Relaxed structures: Fd-3m LaRu2(110) on P31c Si3N4(10-10)

1 cell of LaRu2(110) on 1 of Si3N4(10-10), with [1-10] along [0001]; the film is strained by +3.7% and +1.1% in the plane and −3.6% along its normal. The learned potential PET-MAD placed the film on the substrate, for up to three pairs of terminations. DFT then relaxed up to 6 Å on each side of the interface, with the rest of the substrate held and the rest of the film rigid, and the same atoms of each slab alone.

The interface (10 La, 48 N, 20 Ru and 36 Si atoms), relaxed in r2SCAN+rVV10:
114
Lattice="5.6136 0 0 0 7.7442 0 0 0 46.08" pbc="T T F"
Si 5.57 0.753 7.079
N 1.598 1.053 7.221
N 2.188 3.832 7.356
N 4.275 1.631 7.551
N 0.08 6.882 7.571
Si 2.639 2.337 7.703
N 2.951 6.314 7.928
Si 1.681 7.311 8.182
Si 2.659 4.718 8.671
Si 4.455 6.425 8.69
Si 4.406 1.581 9.37
N 4.346 4.861 9.367
N 2.893 2.305 9.52
N 0.167 2.429 9.858
N 1.585 7.73 9.851
N 4.462 7.704 9.865
N 1.467 4.974 9.985
Si 5.582 4.106 10.296
Si 1.6 1.611 10.382
Si 1.617 6.413 10.935
Si 4.442 7.4 11.537
N 3.018 6.502 11.933
N 5.298 3.872 12.028
N 0.223 6.506 11.956
N 1.53 1.687 12.104
N 4.337 1.158 12.409
Si 5.612 2.301 12.679
Si 5.612 5.221 13.063
Si 2.806 1.349 13.229
Si 2.806 6.173 13.613
N 1.53 5.03 13.883
N 4.337 5.559 14.188
N 2.491 0 14.264
N 3.025 2.628 14.387
N 0.218 2.664 14.366
Si 1.64 3.558 14.8
Si 4.447 2.557 15.378
Si 2.806 0.222 15.95
Si 4.447 5.501 15.921
N 4.337 1.028 16.194
N 1.644 3.872 16.499
N 4.45 3.872 16.499
N 0.218 6.324 16.52
N 3.025 6.324 16.478
N 1.53 1.028 16.805
Si 5.612 0.222 17.049
Si 1.64 5.501 17.078
Si 1.64 2.557 17.621
Si 4.447 3.558 18.199
N 0.218 2.628 18.612
N 3.025 2.664 18.633
N 5.298 0 18.735
N 1.53 5.559 18.81
N 4.337 5.03 19.116
Si 5.612 6.173 19.386
Si 5.612 1.349 19.77
Si 2.806 5.221 19.936
Si 2.806 2.301 20.32
N 1.53 1.158 20.59
N 4.33 1.678 20.885
N 2.499 3.884 20.985
N 0.23 6.521 21.07
N 3.039 6.497 21.087
Si 1.652 7.416 21.503
Si 4.459 6.437 22.083
Si 4.451 1.649 22.616
Si 2.799 4.147 22.678
N 4.334 4.944 22.967
N 0.223 2.52 23.138
N 1.668 0 23.194
N 4.464 0.006 23.187
N 3.031 2.487 23.158
Si 1.62 1.647 23.647
N 1.54 4.96 23.588
Si 0.014 4.13 23.803
Si 1.672 6.506 24.449
Si 4.438 7.426 24.895
N 1.558 1.766 25.372
N 5.408 3.901 25.495
N 3.035 6.579 25.528
N 0.323 6.788 25.515
N 4.329 1.254 25.628
Si 0.035 2.301 26.108
Si 2.99 2.151 26.289
Ru 1.442 0.321 27.036
Ru 3.95 4.16 26.953
La 1.238 5.061 27.362
La 4.193 7.356 27.912
Ru 0.009 2.406 28.426
Ru 2.643 2.427 28.552
Ru 4.178 4.333 29.368
Ru 1.412 0.193 29.465
Ru 5.395 6.266 30.604
Ru 2.804 6.362 30.674
La 1.336 3.561 30.909
La 4.144 1.465 30.966
Ru 1.222 0.475 32.076
Ru 4.054 4.533 32.075
Ru 2.627 2.495 33.49
Ru 5.443 2.522 33.465
La 1.247 5.429 33.521
La 4.044 7.333 33.517
Ru 1.205 0.562 34.709
Ru 3.994 4.469 34.697
La 3.967 1.518 35.905
La 1.156 3.472 35.923
Ru 2.512 6.328 36.324
Ru 5.463 6.325 36.348
Ru 3.974 4.412 37.24
Ru 1.143 0.634 37.258
Ru 2.619 2.481 38.408
Ru 5.326 2.465 38.407
La 3.929 7.557 38.693
La 1.163 4.626 39.021

The strained slab of Fd-3m LaRu2(110) alone (10 La and 20 Ru atoms), relaxed in r2SCAN+rVV10:
30
Lattice="5.6136 0 0 0 7.7442 0 0 0 25.6" pbc="T T F"
Ru 1.377 1.154 6.837
Ru 4.189 4.895 6.915
La 4.202 7.212 7.284
La 1.398 5.091 7.546
Ru 2.979 2.467 7.968
Ru 5.388 2.47 7.967
Ru 1.412 0.186 8.998
Ru 4.218 4.468 9.418
Ru 2.762 6.346 10.3
Ru 5.581 6.324 10.37
La 4.18 1.265 10.553
La 1.381 3.24 10.583
Ru 1.311 0.16 11.794
Ru 4.143 4.218 11.793
Ru 2.716 2.179 13.208
Ru 5.531 2.207 13.183
La 1.335 5.113 13.239
La 4.133 7.018 13.235
Ru 1.294 0.247 14.427
Ru 4.083 4.153 14.415
La 4.055 1.203 15.623
La 1.245 3.157 15.641
Ru 2.6 6.012 16.043
Ru 5.551 6.01 16.066
Ru 1.231 0.319 16.976
Ru 4.062 4.097 16.958
Ru 5.414 2.149 18.125
Ru 2.707 2.165 18.126
La 4.018 7.242 18.411
La 1.251 4.311 18.739

The interface (10 La, 48 N, 20 Ru and 36 Si atoms), relaxed in r2SCAN+rVV10:
114
Lattice="5.6136 0 0 0 7.7442 0 0 0 46.08" pbc="T T F"
Si 5.57 0.753 6.908
N 1.598 1.053 7.05
N 2.188 3.832 7.185
N 4.275 1.631 7.38
N 0.08 6.882 7.399
Si 2.639 2.337 7.532
N 2.951 6.314 7.756
Si 1.681 7.311 8.01
Si 2.659 4.718 8.5
Si 4.455 6.425 8.519
Si 4.406 1.581 9.198
N 4.346 4.861 9.195
N 2.893 2.305 9.349
N 0.167 2.429 9.687
N 1.585 7.73 9.68
N 4.462 7.704 9.693
N 1.467 4.974 9.813
Si 5.582 4.106 10.125
Si 1.6 1.611 10.211
Si 1.617 6.413 10.764
Si 4.442 7.4 11.366
N 0.223 6.506 11.785
N 3.018 6.502 11.762
N 1.53 1.687 11.932
N 5.298 3.872 11.857
N 4.337 1.158 12.238
Si 5.612 2.301 12.508
Si 5.612 5.221 12.892
Si 2.806 1.349 13.058
Si 2.806 6.173 13.442
N 1.53 5.03 13.712
N 4.337 5.559 14.017
N 2.491 0 14.093
N 3.025 2.628 14.215
N 0.218 2.664 14.194
Si 1.64 3.558 14.629
Si 4.447 2.557 15.207
Si 2.806 0.222 15.779
Si 4.447 5.501 15.75
N 4.337 1.028 16.023
N 1.644 3.872 16.328
N 4.45 3.872 16.328
N 0.218 6.324 16.349
N 3.025 6.324 16.307
N 1.53 1.028 16.633
Si 5.612 0.222 16.878
Si 1.64 5.501 16.906
Si 1.64 2.557 17.45
Si 4.447 3.558 18.028
N 0.218 2.628 18.441
N 3.025 2.664 18.462
N 5.298 0 18.564
N 1.53 5.559 18.639
N 4.337 5.03 18.944
Si 5.612 6.173 19.215
Si 5.612 1.349 19.599
Si 2.806 5.221 19.764
Si 2.806 2.301 20.148
N 1.53 1.158 20.419
N 4.337 1.691 20.726
N 2.486 3.873 20.804
N 0.227 6.535 20.896
N 3.027 6.508 20.911
Si 1.643 7.43 21.342
Si 4.45 6.44 21.892
Si 4.467 1.63 22.458
Si 2.813 4.102 22.487
N 4.348 4.907 22.695
N 0.251 2.463 23.025
N 3.047 2.459 23.031
N 1.64 7.738 23.042
N 4.474 7.742 23.017
N 1.554 4.917 23.368
Si 0.02 4.118 23.533
Si 1.656 1.619 23.596
Si 1.652 6.448 24.229
Si 4.437 7.37 24.708
N 5.214 3.871 25.175
N 0.244 6.532 25.249
N 3.023 6.589 25.21
N 1.586 1.681 25.37
N 4.436 1.158 25.602
Si 0.044 2.432 25.945
Si 2.971 1.613 26.487
Ru 0.238 4.908 26.753
La 3.143 5.261 27.159
La 0.434 7.68 27.482
Ru 4.591 2.73 28.147
Ru 1.613 2.882 28.126
Ru 3.175 0.836 28.852
Ru 0.241 4.921 29.229
Ru 4.224 6.731 30.16
Ru 1.708 6.622 30.256
La 0.344 1.695 30.516
La 3.046 3.775 30.527
Ru 3.054 0.687 31.727
Ru 0.184 4.746 31.704
Ru 4.369 2.787 33.036
Ru 1.571 2.759 33.062
La 2.952 5.693 33.092
La 0.154 7.598 33.088
Ru 0.181 4.691 34.207
Ru 2.974 0.887 34.278
La 0.186 1.81 35.583
La 3.005 3.754 35.581
Ru 1.596 6.575 35.821
Ru 4.395 6.565 35.82
Ru 3.006 0.695 36.794
Ru 0.2 4.798 36.919
Ru 1.782 2.589 38.157
Ru 4.228 2.587 38.171
La 0.203 0.114 38.441
La 3.007 5.387 38.525
Ru 0.205 4.113 39.2

The strained slab of Fd-3m LaRu2(110) alone (10 La and 20 Ru atoms), relaxed in r2SCAN+rVV10:
30
Lattice="5.6136 0 0 0 7.7442 0 0 0 25.6" pbc="T T F"
Ru 0.164 3.896 6.631
La 2.969 5.37 7.409
La 0.16 7.741 7.392
Ru 1.732 2.54 7.804
Ru 4.205 2.543 7.803
Ru 0.165 4.804 8.818
Ru 2.967 0.555 8.9
Ru 1.562 6.507 10.021
Ru 4.369 6.501 10.023
La 0.156 1.749 10.346
La 2.961 3.677 10.384
Ru 2.965 0.665 11.51
Ru 0.154 4.802 11.554
Ru 1.578 2.706 12.883
Ru 4.377 2.734 12.857
La 2.959 5.64 12.913
La 0.162 7.545 12.91
Ru 0.188 4.638 14.029
Ru 2.981 0.834 14.1
La 0.193 1.757 15.404
La 3.012 3.701 15.402
Ru 1.603 6.522 15.643
Ru 4.402 6.513 15.642
Ru 3.013 0.642 16.615
Ru 0.207 4.745 16.74
Ru 1.79 2.536 17.978
Ru 4.235 2.534 17.993
La 0.21 0.061 18.262
La 3.014 5.334 18.346
Ru 0.212 4.06 19.022

The interface (10 La, 48 N, 20 Ru and 36 Si atoms), relaxed in r2SCAN+rVV10:
114
Lattice="5.6136 0 0 0 7.7442 0 0 0 46.08" pbc="T T F"
Si 5.57 0.753 7.002
N 1.598 1.053 7.144
N 2.188 3.832 7.279
N 4.275 1.631 7.474
N 0.08 6.882 7.493
Si 2.639 2.337 7.626
N 2.951 6.314 7.85
Si 1.681 7.311 8.104
Si 2.659 4.718 8.594
Si 4.455 6.425 8.613
Si 4.406 1.581 9.292
N 4.346 4.861 9.289
N 2.893 2.305 9.443
N 0.167 2.429 9.781
N 1.585 7.73 9.774
N 4.462 7.704 9.787
N 1.467 4.974 9.907
Si 5.582 4.106 10.219
Si 1.6 1.611 10.305
Si 1.617 6.413 10.857
Si 4.442 7.4 11.46
N 0.223 6.506 11.879
N 3.018 6.502 11.856
N 1.53 1.687 12.026
N 5.298 3.872 11.951
N 4.337 1.158 12.331
Si 5.612 2.301 12.602
Si 5.612 5.221 12.986
Si 2.806 1.349 13.151
Si 2.806 6.173 13.535
N 1.53 5.03 13.806
N 4.337 5.559 14.111
N 2.491 0 14.186
N 3.025 2.628 14.309
N 0.218 2.664 14.288
Si 1.64 3.558 14.723
Si 4.447 2.557 15.301
Si 4.447 5.501 15.844
Si 2.806 0.222 15.872
N 4.337 1.028 16.117
N 1.644 3.872 16.422
N 4.45 3.872 16.422
N 0.218 6.324 16.443
N 3.025 6.324 16.401
N 1.53 1.028 16.727
Si 5.612 0.222 16.971
Si 1.64 5.501 17
Si 1.64 2.557 17.543
Si 4.447 3.558 18.121
N 0.218 2.628 18.535
N 3.025 2.664 18.556
N 5.298 0 18.657
N 1.53 5.559 18.733
N 4.337 5.03 19.038
Si 5.612 6.173 19.309
Si 5.612 1.349 19.692
Si 2.806 5.221 19.858
Si 2.806 2.301 20.242
N 1.53 1.158 20.513
N 4.334 1.698 20.811
N 2.502 3.88 20.914
N 0.229 6.509 20.997
N 3.037 6.483 21.023
Si 1.65 7.419 21.416
Si 4.461 6.433 22.022
Si 4.457 1.669 22.544
Si 2.822 4.125 22.599
N 4.344 4.94 22.936
N 1.645 0 23.09
N 4.442 0.036 23.084
N 0.22 2.522 23.107
N 3.038 2.488 23.144
Si 1.604 1.635 23.621
N 1.595 4.872 23.604
Si 0.004 4.106 23.853
Si 1.595 6.487 24.308
Si 4.462 7.421 24.773
N 0.196 6.563 25.215
N 1.544 1.653 25.349
N 2.934 6.759 25.392
N 5.307 3.778 25.529
N 4.264 1.137 25.707
Si 0.054 2.189 26.207
Si 2.637 0.568 26.328
La 2.967 3.69 26.263
La 5.586 6.132 27.616
Ru 4.435 1.613 28.08
Ru 1.655 1.275 28.234
Ru 0.235 3.339 28.987
Ru 2.827 7.156 29.285
Ru 1.377 5.247 30.116
Ru 4.319 5.408 30.346
La 2.969 2.701 30.426
La 0.04 0.551 30.584
Ru 0.085 3.667 31.711
Ru 2.819 7.387 31.68
Ru 1.389 1.592 33.081
Ru 4.205 1.565 33.055
La 2.806 4.498 33.107
La 0.009 6.402 33.111
Ru 0.01 3.426 34.276
Ru 2.791 7.484 34.277
La 5.596 0.609 35.772
La 2.797 2.555 35.772
Ru 1.385 5.444 35.779
Ru 4.187 5.459 35.783
Ru 5.586 3.752 36.934
Ru 2.784 7.16 36.931
Ru 1.371 1.59 38.322
Ru 4.187 1.575 38.325
La 2.777 4.292 38.733
La 5.59 6.615 38.729
Ru 5.579 3.358 39.277
Ru 2.766 7.555 39.27

The strained slab of Fd-3m LaRu2(110) alone (10 La and 20 Ru atoms), relaxed in r2SCAN+rVV10:
30
Lattice="5.6136 0 0 0 7.7442 0 0 0 25.6" pbc="T T F"
La 0.085 7.021 6.752
La 3.102 4.182 7.197
Ru 1.63 1.302 7.483
Ru 4.234 1.356 7.528
Ru 2.868 6.953 8.494
Ru 0.273 3.027 8.586
Ru 1.306 5.118 9.448
Ru 4.368 5.162 9.588
La 0.095 0.162 10.009
La 2.933 2.119 10.023
Ru 0.032 3.136 11.096
Ru 2.86 6.69 11.111
Ru 1.433 1.123 12.49
Ru 4.248 1.095 12.464
La 2.849 4.029 12.516
La 0.052 5.933 12.52
Ru 0.053 2.957 13.685
Ru 2.835 7.015 13.686
La 0.026 0.14 15.181
La 2.841 2.086 15.181
Ru 1.428 4.975 15.188
Ru 4.23 4.99 15.192
Ru 0.016 3.283 16.343
Ru 2.828 6.691 16.34
Ru 1.415 1.12 17.731
Ru 4.23 1.106 17.734
La 2.821 3.822 18.142
La 0.02 6.145 18.138
Ru 0.008 2.889 18.686
Ru 2.809 7.086 18.679
